Relaxed structures from a DFT study of the reaction O-H* + ZrCl4 → O-ZrCl3* + HCl (first ligand exchange) on Ge(100)-(2×1), with one OH and one H on each dimer, and every OH on the same side of the row

They can include metastable forms and reference structures, such as a clean host or a free molecule. Learned potentials proposed many of the starting structures, and made any amorphous part.

A slab (Cl4Ge56H24O4Zr), relaxed in r2SCAN+rVV10 with the first 32 atoms held:
89
Lattice="11.3135 0 0 0 11.3135 0 0 0 27.5" pbc="T T F"
H 3.679 0.85 6.012
H 9.329 0.845 6
H 4.81 1.982 6.005
H 10.466 1.981 6.005
H 0.845 3.673 6
H 6.507 3.678 6.011
H 1.98 4.81 6.005
H 7.639 4.811 6.005
H 3.673 6.502 6
H 9.335 6.507 6.012
H 4.809 7.637 6.005
H 10.467 7.639 6.005
H 0.85 9.335 6.012
H 6.502 9.33 6
H 1.982 10.467 6.005
H 7.637 10.466 6.005
Ge 2.828 0 6.94
Ge 8.485 0 6.94
Ge 0 2.828 6.94
Ge 5.657 2.828 6.94
Ge 2.828 5.657 6.94
Ge 8.485 5.657 6.94
Ge 0 8.485 6.94
Ge 5.657 8.485 6.94
Ge 1.414 1.414 8.354
Ge 7.071 1.414 8.354
Ge 4.243 4.243 8.354
Ge 9.899 4.243 8.354
Ge 1.414 7.071 8.354
Ge 7.071 7.071 8.354
Ge 4.243 9.899 8.354
Ge 9.899 9.899 8.354
Ge 11.291 0.017 9.761
Ge 8.507 2.806 9.761
Ge 2.807 2.85 9.76
Ge 0.021 5.633 9.758
Ge 5.633 5.678 9.758
Ge 2.847 8.469 9.762
Ge 8.466 8.51 9.76
Ge 5.672 11.298 9.763
Ge 4.241 1.423 11.1
Ge 7.067 4.241 11.085
Ge 9.907 7.074 11.085
Ge 1.414 9.903 11.099
Ge 4.241 7.071 11.247
Ge 7.077 9.909 11.247
Ge 9.894 1.403 11.251
Ge 1.409 4.235 11.252
Ge 8.49 5.657 12.438
Ge 2.823 0.01 12.471
Ge 5.676 2.82 12.467
Ge 0.015 8.47 12.466
Ge 8.477 0.006 12.725
Ge 11.302 2.817 12.707
Ge 2.824 5.654 12.7
Ge 5.655 8.501 12.689
Ge 1.482 1.355 14.045
Ge 7.001 1.493 14.05
Ge 4.313 4.175 13.988
Ge 9.811 4.309 13.985
Ge 7.131 6.999 13.977
Ge 1.351 7.127 14.025
Ge 9.974 9.816 14.005
Ge 4.173 9.978 13.997
Ge 6.191 5.139 15.235
Ge 9.06 7.887 15.196
Ge 0.591 10.703 15.227
Ge 5.143 0.498 15.285
Ge 3.405 2.301 15.258
Ge 7.965 3.371 15.283
Ge 10.827 6.109 15.275
Ge 2.375 8.953 15.288
H 5.453 0.125 16.738
H 8.342 3.083 16.739
H 11.147 5.691 16.709
H 2.791 8.632 16.722
Cl 8.463 0.173 16.921
O 3.086 2.957 16.903
O 5.842 5.803 16.865
O 8.646 8.461 16.901
O 0.114 11.076 16.983
H 11.201 0.698 17.08
H 5.302 5.209 17.399
H 8.085 7.857 17.408
H 2.954 2.268 17.563
Cl 0.19 8.288 18.11
Zr 9.784 9.955 18.278
Cl 8.233 8.994 19.796
Cl 10.57 0.194 19.88

A slab (Cl4Ge56H24O4Zr), relaxed in r2SCAN+rVV10 with the first 32 atoms held:
89
Lattice="11.3135 0 0 0 11.3135 0 0 0 27.5" pbc="T T F"
H 3.679 0.85 6.012
H 9.329 0.845 6
H 4.81 1.982 6.005
H 10.466 1.981 6.005
H 0.845 3.673 6
H 6.507 3.678 6.011
H 1.98 4.81 6.005
H 7.639 4.811 6.005
H 3.673 6.502 6
H 9.335 6.507 6.012
H 4.809 7.637 6.005
H 10.467 7.639 6.005
H 0.85 9.335 6.012
H 6.502 9.33 6
H 1.982 10.467 6.005
H 7.637 10.466 6.005
Ge 2.828 0 6.94
Ge 8.485 0 6.94
Ge 0 2.828 6.94
Ge 5.657 2.828 6.94
Ge 2.828 5.657 6.94
Ge 8.485 5.657 6.94
Ge 0 8.485 6.94
Ge 5.657 8.485 6.94
Ge 1.414 1.414 8.354
Ge 7.071 1.414 8.354
Ge 4.243 4.243 8.354
Ge 9.899 4.243 8.354
Ge 1.414 7.071 8.354
Ge 7.071 7.071 8.354
Ge 4.243 9.899 8.354
Ge 9.899 9.899 8.354
Ge 11.295 0.026 9.761
Ge 2.803 2.845 9.762
Ge 8.512 2.821 9.763
Ge 0.013 5.623 9.757
Ge 5.64 5.68 9.762
Ge 2.861 8.473 9.759
Ge 8.459 8.505 9.76
Ge 5.664 11.289 9.76
Ge 4.227 1.404 11.099
Ge 7.088 4.264 11.101
Ge 9.881 7.048 11.082
Ge 1.442 9.924 11.088
Ge 7.056 9.895 11.246
Ge 9.913 1.431 11.251
Ge 1.395 4.223 11.253
Ge 4.25 7.076 11.251
Ge 5.689 2.801 12.418
Ge 0.048 8.44 12.38
Ge 2.805 0.031 12.525
Ge 8.472 5.682 12.52
Ge 8.474 0.018 12.663
Ge 2.822 5.644 12.667
Ge 5.653 8.491 12.733
Ge 11.304 2.83 12.763
Ge 9.987 9.799 13.838
Ge 4.327 4.155 13.904
Ge 7.007 1.484 14.006
Ge 1.348 7.118 13.98
Ge 4.166 9.979 14.034
Ge 1.477 1.378 14.146
Ge 9.802 4.318 14.061
Ge 7.117 7.027 14.106
Ge 9.105 8.003 15.212
Ge 0.519 10.665 15.17
Ge 5.173 0.504 15.288
Ge 3.466 2.34 15.28
Ge 7.924 3.349 15.295
Ge 6.126 5.097 15.256
Ge 10.819 6.173 15.283
Ge 2.329 8.94 15.269
H 5.576 0.156 16.727
H 8.222 2.968 16.748
H 11.201 5.877 16.738
H 2.629 8.552 16.719
O 9.038 8.918 16.795
O 3.385 3.151 16.886
O 5.549 5.5 16.898
O 11.076 10.829 16.88
H 10.317 10.202 16.975
Cl 11.131 2.684 17.099
H 4.866 4.862 17.159
H 3.19 2.523 17.596
H 8.747 8.412 17.562
Cl 2.53 0.118 18.025
Zr 0.301 0.865 18.532
Cl 9.864 11.005 19.608
Cl 0.97 2.121 20.412

A slab (Cl4Ge56H24O4Zr), relaxed in r2SCAN+rVV10 with the first 32 atoms held:
89
Lattice="11.3135 0 0 0 11.3135 0 0 0 27.5" pbc="T T F"
H 3.679 0.85 6.012
H 9.329 0.845 6
H 4.81 1.982 6.005
H 10.466 1.981 6.005
H 0.845 3.673 6
H 6.507 3.678 6.011
H 1.98 4.81 6.005
H 7.639 4.811 6.005
H 3.673 6.502 6
H 9.335 6.507 6.012
H 4.809 7.637 6.005
H 10.467 7.639 6.005
H 0.85 9.335 6.012
H 6.502 9.33 6
H 1.982 10.467 6.005
H 7.637 10.466 6.005
Ge 2.828 0 6.94
Ge 8.485 0 6.94
Ge 0 2.828 6.94
Ge 5.657 2.828 6.94
Ge 2.828 5.657 6.94
Ge 8.485 5.657 6.94
Ge 0 8.485 6.94
Ge 5.657 8.485 6.94
Ge 1.414 1.414 8.354
Ge 7.071 1.414 8.354
Ge 4.243 4.243 8.354
Ge 9.899 4.243 8.354
Ge 1.414 7.071 8.354
Ge 7.071 7.071 8.354
Ge 4.243 9.899 8.354
Ge 9.899 9.899 8.354
Ge 11.288 0.02 9.76
Ge 8.493 2.804 9.76
Ge 2.811 2.853 9.761
Ge 0.027 5.649 9.763
Ge 5.631 5.673 9.762
Ge 2.842 8.451 9.757
Ge 8.468 8.508 9.762
Ge 5.689 11.3 9.758
Ge 4.271 1.438 11.087
Ge 7.055 4.232 11.099
Ge 9.916 7.092 11.1
Ge 1.396 9.877 11.081
Ge 9.885 1.41 11.245
Ge 1.428 4.259 11.251
Ge 4.223 7.05 11.253
Ge 7.079 9.905 11.251
Ge 8.517 5.631 12.418
Ge 2.877 11.267 12.379
Ge 5.634 2.858 12.523
Ge 11.302 8.51 12.519
Ge 8.482 0.006 12.732
Ge 11.304 2.846 12.662
Ge 5.651 8.471 12.666
Ge 2.819 5.657 12.763
Ge 1.502 1.313 13.838
Ge 7.155 6.983 13.905
Ge 6.995 1.493 14.033
Ge 9.836 4.313 14.004
Ge 4.177 9.945 13.979
Ge 4.307 4.205 14.145
Ge 1.317 7.146 14.061
Ge 9.946 9.855 14.104
Ge 3.348 2.177 15.168
Ge 0.621 10.831 15.211
Ge 5.159 0.453 15.268
Ge 8.004 3.331 15.287
Ge 6.296 5.166 15.28
Ge 10.753 6.177 15.294
Ge 8.955 7.926 15.255
Ge 2.336 9.001 15.283
H 5.458 0.065 16.718
H 8.405 2.985 16.726
H 11.048 5.797 16.748
H 2.717 8.707 16.739
O 0.553 0.432 16.794
O 2.593 2.345 16.879
O 6.215 5.97 16.889
O 8.383 8.335 16.897
H 1.835 1.717 16.977
Cl 2.652 5.514 17.074
H 7.704 7.697 17.165
H 6.032 5.337 17.597
H 0.26 11.239 17.56
Cl 5.363 2.937 18.019
Zr 3.139 3.707 18.519
Cl 1.385 2.558 19.613
Cl 3.827 4.983 20.379

A slab (Cl4Ge56H24O4Zr), relaxed in r2SCAN+rVV10 with the first 32 atoms held:
89
Lattice="11.3135 0 0 0 11.3135 0 0 0 27.5" pbc="T T F"
H 3.678 0.85 6.012
H 9.329 0.845 6
H 4.81 1.982 6.005
H 10.466 1.981 6.005
H 0.845 3.673 6
H 6.507 3.678 6.011
H 1.98 4.81 6.005
H 7.639 4.81 6.005
H 3.673 6.502 6
H 9.335 6.507 6.012
H 4.809 7.638 6.005
H 10.467 7.639 6.005
H 0.85 9.335 6.012
H 6.502 9.33 6
H 1.982 10.467 6.005
H 7.637 10.466 6.005
Ge 2.828 0 6.94
Ge 8.485 0 6.94
Ge 0 2.828 6.94
Ge 5.657 2.828 6.94
Ge 2.828 5.657 6.94
Ge 8.485 5.657 6.94
Ge 0 8.485 6.94
Ge 5.657 8.485 6.94
Ge 1.414 1.414 8.354
Ge 7.071 1.414 8.354
Ge 4.243 4.243 8.354
Ge 9.899 4.243 8.354
Ge 1.414 7.071 8.354
Ge 7.071 7.071 8.354
Ge 4.243 9.899 8.354
Ge 9.899 9.899 8.354
Ge 11.29 0.017 9.759
Ge 8.506 2.796 9.756
Ge 2.81 2.851 9.758
Ge 0.024 5.644 9.762
Ge 5.636 5.68 9.756
Ge 2.837 8.469 9.765
Ge 8.465 8.506 9.763
Ge 5.681 11.297 9.763
Ge 4.246 1.422 11.092
Ge 7.068 4.232 11.074
Ge 9.909 7.084 11.1
Ge 1.399 9.902 11.106
Ge 1.421 4.246 11.246
Ge 4.251 7.084 11.241
Ge 9.888 1.392 11.25
Ge 7.071 9.897 11.254
Ge 8.5 5.63 12.424
Ge 2.847 11.303 12.447
Ge 5.662 2.836 12.468
Ge 11.294 8.504 12.509
Ge 0.002 2.81 12.672
Ge 2.842 5.675 12.694
Ge 5.646 8.503 12.712
Ge 8.473 11.299 12.737
Ge 1.491 1.342 13.958
Ge 6.981 1.482 14.021
Ge 4.305 4.186 14.017
Ge 9.837 4.279 13.97
Ge 7.146 6.981 13.951
Ge 1.376 7.162 14.006
Ge 4.172 9.994 14.037
Ge 9.951 9.843 14.119
Ge 3.34 2.311 15.239
Ge 6.263 5.087 15.2
Ge 10.87 6.097 15.217
Ge 9.057 7.807 15.207
Ge 5.118 0.551 15.3
Ge 8.014 3.306 15.271
Ge 2.332 9.001 15.303
Ge 0.59 10.808 15.272
Cl 5.854 8.683 16.479
H 8.364 2.988 16.728
H 11.162 5.769 16.692
H 2.678 8.628 16.749
H 5.468 0.254 16.759
O 0.336 0.233 16.893
O 2.907 2.914 16.868
O 5.986 5.649 16.941
O 8.604 7.766 17.024
H 2.316 2.307 17.331
H 5.337 5.12 17.425
H 9.305 7.3 17.505
H 11.284 10.937 17.544
Zr 6.751 7.354 18.327
Cl 8.329 5.721 19.145
Cl 4.762 6.726 19.466
Cl 7.315 9.181 19.702

A slab (Ge56H24O4), relaxed in r2SCAN+rVV10 with the first 32 atoms held:
84
Lattice="11.3135 0 0 0 11.3135 0 0 0 27.5" pbc="T T F"
H 3.678 0.85 6.012
H 9.329 0.845 6
H 4.81 1.982 6.005
H 10.466 1.981 6.005
H 0.845 3.673 6
H 6.507 3.678 6.011
H 1.98 4.81 6.005
H 7.639 4.81 6.005
H 3.673 6.502 6
H 9.335 6.507 6.012
H 4.809 7.638 6.005
H 10.467 7.639 6.005
H 0.85 9.335 6.012
H 6.502 9.33 6
H 1.982 10.467 6.005
H 7.637 10.466 6.005
Ge 2.828 0 6.94
Ge 8.485 0 6.94
Ge 0 2.828 6.94
Ge 5.657 2.828 6.94
Ge 2.828 5.657 6.94
Ge 8.485 5.657 6.94
Ge 0 8.485 6.94
Ge 5.657 8.485 6.94
Ge 1.414 1.414 8.354
Ge 7.071 1.414 8.354
Ge 4.243 4.243 8.354
Ge 9.899 4.243 8.354
Ge 1.414 7.071 8.354
Ge 7.071 7.071 8.354
Ge 4.243 9.899 8.354
Ge 9.899 9.899 8.354
Ge 11.293 0.022 9.761
Ge 2.807 2.849 9.761
Ge 8.507 2.811 9.759
Ge 0.018 5.634 9.76
Ge 5.636 5.678 9.761
Ge 2.851 8.467 9.759
Ge 8.463 8.506 9.761
Ge 5.673 11.292 9.76
Ge 4.24 1.413 11.094
Ge 7.077 4.249 11.092
Ge 9.897 7.069 11.091
Ge 1.423 9.907 11.09
Ge 9.899 1.416 11.25
Ge 1.409 4.238 11.25
Ge 4.243 7.072 11.249
Ge 7.065 9.896 11.249
Ge 5.676 2.815 12.448
Ge 0.021 8.472 12.442
Ge 2.83 0.003 12.475
Ge 8.486 5.661 12.473
Ge 8.481 0 12.697
Ge 11.309 2.829 12.715
Ge 2.825 5.656 12.696
Ge 5.652 8.485 12.713
Ge 1.479 1.346 14.032
Ge 7.004 1.482 14.016
Ge 4.323 4.166 13.971
Ge 9.823 4.314 14.02
Ge 7.137 7.003 14.029
Ge 1.348 7.139 14.012
Ge 9.982 9.821 13.962
Ge 4.167 9.97 14.021
Ge 3.39 2.306 15.24
Ge 6.185 5.11 15.249
Ge 9.05 7.966 15.232
Ge 0.526 10.761 15.249
Ge 5.147 0.51 15.277
Ge 7.969 3.339 15.28
Ge 10.803 6.17 15.272
Ge 2.313 8.992 15.279
H 5.506 0.16 16.73
H 8.331 2.979 16.729
H 11.154 5.832 16.73
H 2.671 8.626 16.728
O 3.071 2.961 16.889
O 5.744 5.634 16.912
O 8.754 8.631 16.882
O 0.07 11.277 16.91
H 5.08 5.045 17.288
H 10.708 10.691 17.273
H 2.526 2.365 17.415
H 8.249 8.022 17.432

A slab (Cl3Ge56H23O4Zr), relaxed in r2SCAN+rVV10 with the first 32 atoms held:
87
Lattice="11.3135 0 0 0 11.3135 0 0 0 27.5" pbc="T T F"
H 3.679 0.85 6.012
H 9.329 0.845 6
H 4.81 1.982 6.005
H 10.466 1.981 6.005
H 0.845 3.673 6
H 6.507 3.678 6.011
H 1.98 4.81 6.005
H 7.639 4.811 6.005
H 3.673 6.502 6
H 9.335 6.507 6.012
H 4.809 7.637 6.005
H 10.467 7.639 6.005
H 0.85 9.335 6.012
H 6.502 9.33 6
H 1.982 10.467 6.005
H 7.637 10.466 6.005
Ge 2.828 0 6.94
Ge 8.485 0 6.94
Ge 0 2.828 6.94
Ge 5.657 2.828 6.94
Ge 2.828 5.657 6.94
Ge 8.485 5.657 6.94
Ge 0 8.485 6.94
Ge 5.657 8.485 6.94
Ge 1.414 1.414 8.354
Ge 7.071 1.414 8.354
Ge 4.243 4.243 8.354
Ge 9.899 4.243 8.354
Ge 1.414 7.071 8.354
Ge 7.071 7.071 8.354
Ge 4.243 9.899 8.354
Ge 9.899 9.899 8.354
Ge 11.289 0.018 9.761
Ge 8.508 2.811 9.761
Ge 2.808 2.85 9.759
Ge 0.016 5.633 9.758
Ge 5.634 5.678 9.759
Ge 2.853 8.47 9.761
Ge 8.467 8.508 9.761
Ge 5.675 11.29 9.761
Ge 4.243 1.415 11.089
Ge 7.072 4.248 11.091
Ge 9.897 7.068 11.092
Ge 1.418 9.905 11.094
Ge 1.407 4.237 11.245
Ge 9.89 1.404 11.251
Ge 4.249 7.077 11.25
Ge 7.078 9.902 11.252
Ge 5.694 2.796 12.448
Ge 2.816 0.022 12.467
Ge 8.472 5.672 12.471
Ge 0.033 8.451 12.452
Ge 11.293 2.826 12.699
Ge 2.828 5.656 12.685
Ge 5.663 8.501 12.712
Ge 8.478 11.312 12.727
Ge 4.335 4.17 13.929
Ge 1.473 1.376 14.037
Ge 9.8 4.306 13.989
Ge 1.366 7.123 14.032
Ge 10.004 9.81 13.975
Ge 4.165 9.988 13.988
Ge 7.001 1.48 14.062
Ge 7.125 7.006 14.057
Ge 3.394 2.342 15.222
Ge 9.114 7.888 15.221
Ge 0.591 10.737 15.231
Ge 5.107 0.52 15.279
Ge 7.969 3.352 15.301
Ge 6.164 5.1 15.26
Ge 10.85 6.082 15.286
Ge 2.371 8.97 15.282
H 5.363 0.156 16.743
H 8.362 3.033 16.745
H 11.168 5.631 16.707
H 2.801 8.643 16.711
O 3.127 3.068 16.85
O 5.632 5.607 16.891
O 0.043 11.075 16.918
O 8.756 8.511 16.978
H 7.88 8.928 16.962
H 4.955 5.006 17.23
Cl 8.124 0.031 17.266
H 2.742 2.453 17.484
Zr 10.106 10.059 17.947
Cl 0.187 8.095 18.071
Cl 10.176 10.749 20.188

A slab (Cl3Ge56H23O4Zr), relaxed in r2SCAN+rVV10 with the first 32 atoms held:
87
Lattice="11.3135 0 0 0 11.3135 0 0 0 27.5" pbc="T T F"
H 3.679 0.85 6.012
H 9.329 0.845 6
H 4.81 1.982 6.005
H 10.466 1.981 6.005
H 0.845 3.673 6
H 6.507 3.678 6.011
H 1.98 4.81 6.005
H 7.639 4.811 6.005
H 3.673 6.502 6
H 9.335 6.507 6.012
H 4.809 7.637 6.005
H 10.467 7.639 6.005
H 0.85 9.335 6.012
H 6.502 9.33 6
H 1.982 10.467 6.005
H 7.637 10.466 6.005
Ge 2.828 0 6.94
Ge 8.485 0 6.94
Ge 0 2.828 6.94
Ge 5.657 2.828 6.94
Ge 2.828 5.657 6.94
Ge 8.485 5.657 6.94
Ge 0 8.485 6.94
Ge 5.657 8.485 6.94
Ge 1.414 1.414 8.354
Ge 7.071 1.414 8.354
Ge 4.243 4.243 8.354
Ge 9.899 4.243 8.354
Ge 1.414 7.071 8.354
Ge 7.071 7.071 8.354
Ge 4.243 9.899 8.354
Ge 9.899 9.899 8.354
Ge 11.29 0.021 9.759
Ge 2.807 2.846 9.759
Ge 8.508 2.814 9.762
Ge 0.014 5.632 9.76
Ge 5.638 5.68 9.758
Ge 2.854 8.471 9.76
Ge 8.466 8.505 9.762
Ge 5.673 11.289 9.762
Ge 4.238 1.411 11.093
Ge 7.077 4.255 11.094
Ge 9.892 7.064 11.096
Ge 1.421 9.911 11.09
Ge 9.888 1.404 11.249
Ge 1.404 4.231 11.244
Ge 4.256 7.081 11.246
Ge 7.076 9.899 11.252
Ge 5.689 2.803 12.437
Ge 0.023 8.467 12.437
Ge 2.817 0.015 12.483
Ge 8.471 5.674 12.494
Ge 8.473 0.003 12.719
Ge 11.295 2.817 12.706
Ge 2.836 5.652 12.666
Ge 5.666 8.497 12.722
Ge 4.334 4.171 13.924
Ge 6.992 1.485 14.043
Ge 9.803 4.289 14.007
Ge 1.373 7.129 13.983
Ge 10 9.829 13.97
Ge 4.176 9.985 14.01
Ge 1.472 1.37 14.055
Ge 7.117 7.007 14.086
Ge 3.398 2.345 15.222
Ge 10.857 6.11 15.232
Ge 9.122 7.91 15.2
Ge 0.597 10.712 15.233
Ge 5.113 0.53 15.286
Ge 7.96 3.34 15.306
Ge 6.156 5.09 15.272
Ge 2.366 8.952 15.268
H 8.339 2.995 16.75
H 11.173 5.809 16.706
H 2.7 8.602 16.722
Cl 8.231 11.111 16.664
H 5.383 0.193 16.753
O 3.144 3.084 16.847
O 5.617 5.551 16.912
O 9.054 8.344 17.049
O 0.109 10.945 16.957
H 4.92 4.955 17.218
H 2.802 2.464 17.5
H 9.421 7.589 17.537
Zr 10.038 10.14 17.99
Cl 11.272 8.275 18.948
Cl 9.678 0.073 19.951

A slab (Cl3Ge56H23O4Zr), relaxed in r2SCAN+rVV10 with the first 32 atoms held:
87
Lattice="11.3135 0 0 0 11.3135 0 0 0 27.5" pbc="T T F"
H 3.679 0.85 6.012
H 9.329 0.845 6
H 4.81 1.982 6.005
H 10.466 1.981 6.005
H 0.845 3.673 6
H 6.507 3.678 6.011
H 1.98 4.81 6.005
H 7.639 4.811 6.005
H 3.673 6.502 6
H 9.335 6.507 6.012
H 4.809 7.637 6.005
H 10.467 7.639 6.005
H 0.85 9.335 6.012
H 6.502 9.33 6
H 1.982 10.467 6.005
H 7.637 10.466 6.005
Ge 2.828 0 6.94
Ge 8.485 0 6.94
Ge 0 2.828 6.94
Ge 5.657 2.828 6.94
Ge 2.828 5.657 6.94
Ge 8.485 5.657 6.94
Ge 0 8.485 6.94
Ge 5.657 8.485 6.94
Ge 1.414 1.414 8.354
Ge 7.071 1.414 8.354
Ge 4.243 4.243 8.354
Ge 9.899 4.243 8.354
Ge 1.414 7.071 8.354
Ge 7.071 7.071 8.354
Ge 4.243 9.899 8.354
Ge 9.899 9.899 8.354
Ge 11.296 0.021 9.758
Ge 8.511 2.817 9.762
Ge 2.807 2.852 9.759
Ge 0.012 5.633 9.763
Ge 5.638 5.677 9.762
Ge 2.856 8.469 9.762
Ge 8.461 8.503 9.759
Ge 5.668 11.286 9.759
Ge 4.23 1.406 11.089
Ge 7.082 4.256 11.1
Ge 9.885 7.065 11.096
Ge 1.424 9.909 11.09
Ge 9.911 1.422 11.245
Ge 7.052 9.879 11.245
Ge 1.423 4.253 11.25
Ge 4.245 7.066 11.253
Ge 5.678 2.803 12.429
Ge 0.034 8.453 12.426
Ge 2.812 0.019 12.489
Ge 8.465 5.68 12.51
Ge 0.016 2.843 12.708
Ge 2.828 5.671 12.718
Ge 5.639 8.473 12.736
Ge 8.483 11.299 12.656
Ge 9.98 9.815 13.9
Ge 7.013 1.448 13.974
Ge 4.314 4.135 13.959
Ge 9.855 4.334 14.007
Ge 1.356 7.165 14.042
Ge 4.143 9.965 14.018
Ge 1.456 1.356 14.068
Ge 7.124 7.025 14.122
Ge 3.434 2.238 15.239
Ge 8.039 3.271 15.226
Ge 6.229 4.992 15.208
Ge 9.095 7.993 15.25
Ge 0.459 10.776 15.243
Ge 5.189 0.464 15.262
Ge 10.824 6.171 15.298
Ge 2.272 9.055 15.301
Cl 3.107 5.983 16.627
H 5.553 0.138 16.715
H 8.336 2.945 16.7
H 11.161 5.809 16.749
H 2.619 8.77 16.761
O 8.898 8.781 16.864
O 11.182 11.215 16.871
O 3.255 2.76 16.955
O 5.799 5.006 17.057
H 10.495 10.592 17.148
H 6.517 4.573 17.547
H 8.677 8.166 17.571
Zr 3.929 4.168 18.034
Cl 5.738 3.114 19.264
Cl 2.442 4.553 19.82

A slab (Cl3Ge56H23O4Zr), relaxed in r2SCAN+rVV10 with the first 32 atoms held:
87
Lattice="11.3135 0 0 0 11.3135 0 0 0 27.5" pbc="T T F"
H 3.678 0.85 6.012
H 9.329 0.845 6
H 4.81 1.982 6.005
H 10.466 1.981 6.005
H 0.845 3.673 6
H 6.507 3.678 6.011
H 1.98 4.81 6.005
H 7.639 4.81 6.005
H 3.673 6.502 6
H 9.335 6.507 6.012
H 4.809 7.638 6.005
H 10.467 7.639 6.005
H 0.85 9.335 6.012
H 6.502 9.33 6
H 1.982 10.467 6.005
H 7.637 10.466 6.005
Ge 2.828 0 6.94
Ge 8.485 0 6.94
Ge 0 2.828 6.94
Ge 5.657 2.828 6.94
Ge 2.828 5.657 6.94
Ge 8.485 5.657 6.94
Ge 0 8.485 6.94
Ge 5.657 8.485 6.94
Ge 1.414 1.414 8.354
Ge 7.071 1.414 8.354
Ge 4.243 4.243 8.354
Ge 9.899 4.243 8.354
Ge 1.414 7.071 8.354
Ge 7.071 7.071 8.354
Ge 4.243 9.899 8.354
Ge 9.899 9.899 8.354
Ge 11.29 0.021 9.759
Ge 2.807 2.847 9.757
Ge 8.509 2.813 9.761
Ge 0.013 5.632 9.76
Ge 5.638 5.681 9.758
Ge 2.853 8.473 9.761
Ge 8.465 8.505 9.761
Ge 5.674 11.287 9.762
Ge 4.238 1.409 11.089
Ge 7.077 4.255 11.091
Ge 9.891 7.065 11.096
Ge 1.421 9.912 11.093
Ge 9.89 1.403 11.249
Ge 1.404 4.231 11.243
Ge 4.256 7.083 11.246
Ge 7.077 9.899 11.252
Ge 5.69 2.801 12.43
Ge 0.022 8.466 12.438
Ge 2.818 0.017 12.484
Ge 8.469 5.675 12.491
Ge 8.474 0 12.72
Ge 11.296 2.817 12.705
Ge 2.835 5.653 12.664
Ge 5.667 8.498 12.723
Ge 4.335 4.171 13.914
Ge 6.992 1.485 14.039
Ge 9.802 4.29 14.001
Ge 1.373 7.127 13.982
Ge 10.001 9.827 13.975
Ge 4.178 9.988 14.009
Ge 1.474 1.373 14.058
Ge 7.115 7.005 14.087
Ge 3.401 2.351 15.221
Ge 10.859 6.104 15.23
Ge 9.122 7.903 15.201
Ge 0.602 10.713 15.231
Ge 5.115 0.533 15.286
Ge 7.958 3.341 15.299
Ge 6.152 5.086 15.268
Ge 2.368 8.95 15.263
H 8.337 2.997 16.742
H 11.183 5.787 16.697
H 2.701 8.598 16.715
Cl 8.244 11.111 16.668
H 5.396 0.193 16.75
O 3.156 3.106 16.842
O 5.599 5.528 16.909
O 0.119 10.954 16.955
O 9.024 8.334 17.05
H 4.899 4.926 17.198
H 2.81 2.495 17.502
H 9.383 7.578 17.541
Zr 10.052 10.12 17.974
Cl 11.309 8.24 18.873
Cl 9.712 0.019 19.959

A slab (Cl3Ge56H23O4Zr), relaxed in r2SCAN+rVV10 with the first 32 atoms held:
87
Lattice="11.3135 0 0 0 11.3135 0 0 0 27.5" pbc="T T F"
H 3.678 0.85 6.012
H 9.329 0.845 6
H 4.81 1.982 6.005
H 10.466 1.981 6.005
H 0.845 3.673 6
H 6.507 3.678 6.011
H 1.98 4.81 6.005
H 7.639 4.81 6.005
H 3.673 6.502 6
H 9.335 6.507 6.012
H 4.809 7.638 6.005
H 10.467 7.639 6.005
H 0.85 9.335 6.012
H 6.502 9.33 6
H 1.982 10.467 6.005
H 7.637 10.466 6.005
Ge 2.828 0 6.94
Ge 8.485 0 6.94
Ge 0 2.828 6.94
Ge 5.657 2.828 6.94
Ge 2.828 5.657 6.94
Ge 8.485 5.657 6.94
Ge 0 8.485 6.94
Ge 5.657 8.485 6.94
Ge 1.414 1.414 8.354
Ge 7.071 1.414 8.354
Ge 4.243 4.243 8.354
Ge 9.899 4.243 8.354
Ge 1.414 7.071 8.354
Ge 7.071 7.071 8.354
Ge 4.243 9.899 8.354
Ge 9.899 9.899 8.354
Ge 11.292 0.018 9.758
Ge 8.499 2.804 9.76
Ge 2.81 2.852 9.757
Ge 0.025 5.644 9.761
Ge 5.637 5.677 9.761
Ge 2.846 8.46 9.762
Ge 8.462 8.506 9.759
Ge 5.68 11.298 9.762
Ge 4.248 1.426 11.092
Ge 7.064 4.236 11.096
Ge 9.906 7.083 11.093
Ge 1.41 9.896 11.091
Ge 9.89 1.403 11.244
Ge 1.427 4.253 11.246
Ge 7.061 9.888 11.25
Ge 4.249 7.071 11.253
Ge 8.507 5.638 12.44
Ge 2.861 11.287 12.434
Ge 5.642 2.845 12.49
Ge 11.303 8.501 12.484
Ge 0.007 2.824 12.666
Ge 2.838 5.669 12.721
Ge 5.646 8.486 12.722
Ge 8.467 11.302 12.705
Ge 1.505 1.342 13.92
Ge 6.974 1.462 14.002
Ge 9.858 4.299 13.985
Ge 7.173 7 13.978
Ge 1.349 7.157 14.009
Ge 4.165 9.97 14.042
Ge 4.287 4.177 14.083
Ge 9.959 9.857 14.057
Ge 8.029 3.277 15.233
Ge 6.291 5.076 15.201
Ge 9.087 7.885 15.236
Ge 0.573 10.832 15.224
Ge 5.132 0.513 15.302
Ge 3.327 2.26 15.269
Ge 10.854 6.122 15.267
Ge 2.287 9.015 15.286
H 5.511 0.171 16.746
H 8.349 2.959 16.7
H 11.193 5.772 16.719
Cl 5.418 8.296 16.675
O 0.327 0.263 16.848
H 2.563 8.677 16.752
O 2.785 2.715 16.91
O 6.195 5.512 17.048
O 8.603 8.126 16.959
H 2.092 2.113 17.212
H 6.549 4.752 17.538
H 11.306 10.956 17.505
Zr 7.223 7.292 17.978
Cl 8.487 5.408 18.859
Cl 6.877 8.482 19.975
